Relaxed structures from a DFT study of the aqueous cleavage of the Si-Ge bond of Si(GeH3)(OH)2-GeH3 (a cluster model of SiGe) by water (helped by F⁻); 3 further explicit waters

They can include metastable forms and fragments. Learned potentials proposed many of the starting structures.

The reactants' complex (1 F, 2 Ge, 16 H, 6 O and 1 Si atoms, charge -1, singlet), relaxed in B3LYP-D4 in a continuum of water:
26
pbc="F F F"
O -0.729 -0.618 0.815
Si 0.499 -1.204 -0.12
O 0.509 -0.523 -1.623
Ge 0.067 -3.535 -0.438
Ge 2.612 -0.877 0.984
O -3.123 -0.361 -0.549
F -0.647 1.733 1.658
O -2.209 2.32 -0.417
O 0.211 2.126 -1.791
O 1.415 2.893 0.588
H -0.668 0.331 1.192
H 0.437 0.474 -1.702
H -1.347 -3.773 -1.017
H 1.086 -4.17 -1.409
H 0.162 -4.302 0.899
H 3.682 -1.818 0.381
H 2.522 -1.201 2.493
H 3.17 0.56 0.858
H -2.32 -0.557 -0.011
H -3.871 -0.567 0.032
H -1.675 2.174 0.405
H -2.661 1.458 -0.545
H 0.757 2.457 -1.038
H -0.71 2.22 -1.447
H 0.655 2.446 1.06
H 2.176 2.313 0.742

The products' complex (1 F, 2 Ge, 16 H, 6 O and 1 Si atoms, charge -1, singlet), relaxed in B3LYP-D4 in a continuum of water:
26
pbc="F F F"
O -0.755 1.209 1.252
Si -1.511 0.356 0.063
O -2.842 -0.345 0.737
Ge -2.293 1.774 -1.684
Ge 1.851 0.884 -2.702
O -1.985 -2.344 2.375
F 0.238 -2.553 1.064
O 2.318 -1.393 2.045
O 1.933 1.2 1.343
O -0.494 -0.755 -0.584
H 2.263 1.324 0.44
H -2.642 -1.064 1.394
H -1.219 2.792 -2.122
H -2.707 0.971 -2.937
H -3.53 2.581 -1.23
H 1.539 1.926 -1.616
H 2.838 1.493 -3.717
H 0.554 0.49 -3.425
H -1.095 -2.474 1.939
H -1.788 -2.03 3.271
H 3.095 -1.807 1.641
H 2.135 0.252 1.565
H 2.49 -0.358 -2.057
H 0.241 1.24 1.252
H -0.166 -1.486 0.029
H 1.53 -1.883 1.666

An intermediate (1 F, 2 Ge, 16 H, 6 O and 1 Si atoms, charge -1, singlet), relaxed in B3LYP-D4 in a continuum of water:
26
pbc="F F F"
O 0.027 1.708 0.721
Si -1.349 0.871 0.44
O -1.73 -0.181 1.647
Ge -3.152 2.411 0.27
Ge 1.295 -2.326 2.059
O 0.354 0.962 -2.871
F 2.176 -0.777 -2.002
O 0.46 -2.128 -1.05
O 2.429 0.642 0.258
O -1.183 -0.037 -0.94
H 0.922 1.296 0.539
H -1.031 -0.754 2.027
H -2.961 3.337 -0.95
H -4.496 1.673 0.094
H -3.26 3.299 1.527
H 1.709 -3.384 3.173
H 2.442 -1.266 2.42
H 0.183 -1.601 2.964
H 0.088 0.754 -3.78
H 1.1 0.344 -2.667
H 0.744 -2.334 -0.079
H 1.283 -1.553 -1.5
H 2.543 -0.029 0.955
H 2.397 0.125 -0.584
H -0.716 0.397 -1.711
H -0.275 -1.45 -0.962

An intermediate (1 F, 2 Ge, 16 H, 6 O and 1 Si atoms, charge -1, singlet), relaxed in B3LYP-D4 in a continuum of water:
26
pbc="F F F"
O -0.293 -0.999 -1.056
Si -0.158 0.668 -0.738
O 0.283 1.179 0.82
Ge -2.554 0.723 -0.033
Ge -0.509 2.266 -2.523
O 1.668 0.624 -1.146
F 3.228 -0.725 0.006
O -0.122 -0.794 2.781
O 2.583 -1.501 2.575
O -1.156 -2.665 0.971
H 0.508 -1.405 -1.425
H 1.221 1.404 0.926
H -3.116 2.171 0.142
H -2.94 0.034 1.315
H -3.554 0.09 -1.055
H -1.881 2.056 -3.213
H 0.558 2.276 -3.651
H -0.544 3.708 -1.952
H 2.798 -1.221 1.661
H 2.51 -0.112 -0.525
H -0.048 -0.039 2.157
H 1.882 0.61 -2.091
H -0.6 -3.457 0.937
H 1.633 -1.268 2.686
H -0.528 -1.504 2.233
H -0.867 -2.119 0.2
